Relaxed structures: AlN/Al0.625Ga0.375N on GaN(0001)

Each layer is strained to the substrate's lattice, and an alloy is one quasirandom cell.

A superlattice of the two layers (Al38Ga10N48), relaxed in r2SCAN:
96
Lattice="6.364 0 0 -3.182 5.5114 0 0 0 29.7234" pbc="T T T"
N 0 1.832 0.611
N 3.182 1.832 0.611
N -1.591 4.594 0.677
N 1.591 4.594 0.677
Al 1.591 0.924 1.187
Al 4.773 0.924 1.187
Al 0 3.665 1.193
Al 3.182 3.665 1.193
N 1.591 0.922 3.084
N 4.773 0.922 3.084
N 0 3.668 3.087
N 3.182 3.668 3.087
Al 0 1.836 3.641
Al 3.182 1.836 3.641
Al -1.591 4.592 3.632
Al 1.591 4.592 3.632
N 0 1.835 5.534
N 3.182 1.835 5.534
N -1.591 4.593 5.529
N 1.591 4.593 5.529
Al 1.591 0.917 6.083
Al 4.773 0.917 6.083
Al 0 3.674 6.081
Al 3.182 3.674 6.081
N 1.591 0.917 7.978
N 4.773 0.917 7.978
N 0 3.674 7.977
N 3.182 3.674 7.977
Al 0 1.837 8.527
Al 3.182 1.837 8.527
Al -1.591 4.591 8.53
Al 1.591 4.591 8.53
N 0 1.837 10.421
N 3.182 1.837 10.421
N -1.591 4.591 10.426
N 1.591 4.591 10.426
Al 1.591 0.92 10.97
Al 4.773 0.92 10.97
Al 0 3.672 10.977
Al 3.182 3.672 10.977
N 1.591 0.921 12.864
N 4.773 0.921 12.864
N 0 3.671 12.874
N 3.182 3.671 12.874
Al 0 1.832 13.423
Al 3.182 1.832 13.423
Al -1.591 4.598 13.416
Al 1.591 4.598 13.416
N 0 1.794 15.325
N 3.182 1.794 15.325
N -1.591 4.638 15.31
N 1.591 4.638 15.31
Al 1.591 0.924 15.91
Al 4.773 0.924 15.91
Ga 0 3.673 15.9
Ga 3.182 3.673 15.9
N 1.591 0.959 17.825
N 4.773 0.959 17.825
N 0 3.639 17.855
N 3.182 3.639 17.855
Al 0 1.834 18.413
Al 3.182 1.834 18.413
Ga -1.591 4.599 18.435
Ga 1.591 4.599 18.435
N 0 1.878 20.316
N 3.182 1.878 20.316
N -1.591 4.556 20.405
N 1.591 4.556 20.405
Ga 1.591 0.929 20.942
Ga 4.773 0.929 20.942
Al 0 3.668 20.95
Al 3.182 3.668 20.95
N 1.591 0.925 22.903
N 4.773 0.925 22.903
N 0 3.666 22.86
N 3.182 3.666 22.86
Al 0 1.838 23.441
Al 3.182 1.838 23.441
Al -1.591 4.591 23.415
Al 1.591 4.591 23.415
N 0 1.796 25.338
N 3.182 1.796 25.338
N -1.591 4.634 25.314
N 1.591 4.634 25.315
Al 1.591 0.923 25.915
Al 4.773 0.923 25.915
Ga 0 3.673 25.913
Ga 3.182 3.673 25.913
N 1.591 0.961 27.829
N 4.773 0.961 27.829
N 0 3.636 27.869
N 3.182 3.636 27.868
Al 0 1.829 28.424
Al 3.182 1.829 28.424
Ga -1.591 4.602 28.44
Ga 1.591 4.602 28.44
